Relaxed crystal structures

ErFe3B2 (P6/mmm), relaxed in r2SCAN:
{"group": "P6/mmm", "cell": {"a": 5.073, "c": 3.102}, "sites": [["Er", "1a", 0, 0, 0], ["Fe", "3g", 0.5, 0, 0.5], ["B", "2c", "1/3", "2/3", 0]]}

ErMn3B2 (P6/mmm), relaxed in r2SCAN:
{"group": "P6/mmm", "cell": {"a": 5.193, "c": 3.091}, "sites": [["Er", "1a", 0, 0, 0], ["Mn", "3g", 0.5, 0, 0.5], ["B", "2c", "1/3", "2/3", 0]]}

Er2Mo4Mn3B6 (R-3m), relaxed in r2SCAN:
{"group": "R-3m", "cell": {"a": 5.37, "c": 22.863}, "sites": [["Er", "6c", 0, 0, 0.0787], ["Mo", "6c", 0, 0, 0.2294], ["Mo", "6c", 0, 0, 0.4358], ["Mn", "9e", 0.5, 0, 0], ["B", "18g", 0.3339, 0, 0.5]]}

ErMn3B (P4mm), relaxed in r2SCAN:
{"group": "P4mm", "cell": {"a": 3.962, "c": 4.633}, "sites": [["Er", "1a", 0, 0, 0], ["Mn", "1b", 0.5, 0.5, 0.1481], ["Mn", "2c", 0.5, 0, 0.5046], ["B", "1b", 0.5, 0.5, 0.687]]}

Er2Re4Mn3B6 (R-3m), relaxed in r2SCAN:
{"group": "R-3m", "cell": {"a": 5.363, "c": 22.239}, "sites": [["Er", "6c", 0, 0, 0.0774], ["Re", "6c", 0, 0, 0.2263], ["Re", "6c", 0, 0, 0.4364], ["Mn", "9e", 0.5, 0, 0], ["B", "18g", 0.3333, 0, 0.5]]}

Er2Mn3Ru4B6 (R-3m), relaxed in r2SCAN:
{"group": "R-3m", "cell": {"a": 5.371, "c": 22.102}, "sites": [["Er", "6c", 0, 0, 0.0768], ["Ru", "6c", 0, 0, 0.2236], ["Ru", "6c", 0, 0, 0.4384], ["Mn", "9e", 0.5, 0, 0], ["B", "18g", 0.331, 0, 0.5]]}

Er2Mn3Rh4B6 (R-3m), relaxed in r2SCAN:
{"group": "R-3m", "cell": {"a": 5.346, "c": 22.218}, "sites": [["Er", "6c", 0, 0, 0.0802], ["Rh", "6c", 0, 0, 0.2332], ["Rh", "6c", 0, 0, 0.4341], ["Mn", "9e", 0.5, 0, 0], ["B", "18g", 0.3325, 0, 0.5]]}

ErMnRu2B4 (P-6m2), relaxed in r2SCAN:
{"group": "P-6m2", "cell": {"a": 3.105, "c": 10.925}, "sites": [["Er", "1a", 0, 0, 0], ["Ru", "2g", 0, 0, 0.301], ["Mn", "1d", "1/3", "2/3", 0.5], ["B", "2h", "1/3", "2/3", 0.1807], ["B", "2i", "2/3", "1/3", 0.1795]]}

Er2Mn3Co4B6 (R-3m), relaxed in r2SCAN:
{"group": "R-3m", "cell": {"a": 5.267, "c": 21.157}, "sites": [["Er", "6c", 0, 0, 0.0766], ["Co", "6c", 0, 0, 0.2262], ["Co", "6c", 0, 0, 0.4372], ["Mn", "9e", 0.5, 0, 0], ["B", "18g", 0.3313, 0, 0.5]]}

Er4Mn3Ni13B4 (Amm2), relaxed in r2SCAN:
{"group": "Amm2", "cell": {"a": 14.033, "b": 8.586, "c": 4.949}, "sites": [["Er", "4c", 0.148, 0, 0], ["Er", "4c", 0.3856, 0, 0.0055], ["Mn", "2a", 0, 0, 0.4709], ["Mn", "4d", 0, 0.2453, 0.7662], ["Ni", "2b", 0.5, 0, 0.5056], ["Ni", "4c", 0.2887, 0, 0.5062], ["Ni", "4e", 0.5, 0.2499, 0.2553], ["Ni", "8f", 0.1443, 0.167, 0.5085], ["Ni", "8f", 0.289, 0.2498, 0.256], ["B", "8f", 0.3916, 0.1664, 0.5055]]}

Er4Mn3Rh13B4 (Amm2), relaxed in r2SCAN:
{"group": "Amm2", "cell": {"a": 14.561, "b": 9.249, "c": 5.325}, "sites": [["Er", "4c", 0.1563, 0, 0], ["Er", "4c", 0.3896, 0, 0.0064], ["Mn", "2a", 0, 0, 0.4698], ["Mn", "4d", 0, 0.2458, 0.2454], ["Rh", "2b", 0.5, 0, 0.5061], ["Rh", "4c", 0.2952, 0, 0.5044], ["Rh", "4e", 0.5, 0.2498, 0.7566], ["Rh", "8f", 0.1381, 0.1636, 0.5068], ["Rh", "8f", 0.2946, 0.2493, 0.7564], ["B", "8f", 0.3932, 0.1667, 0.5064]]}
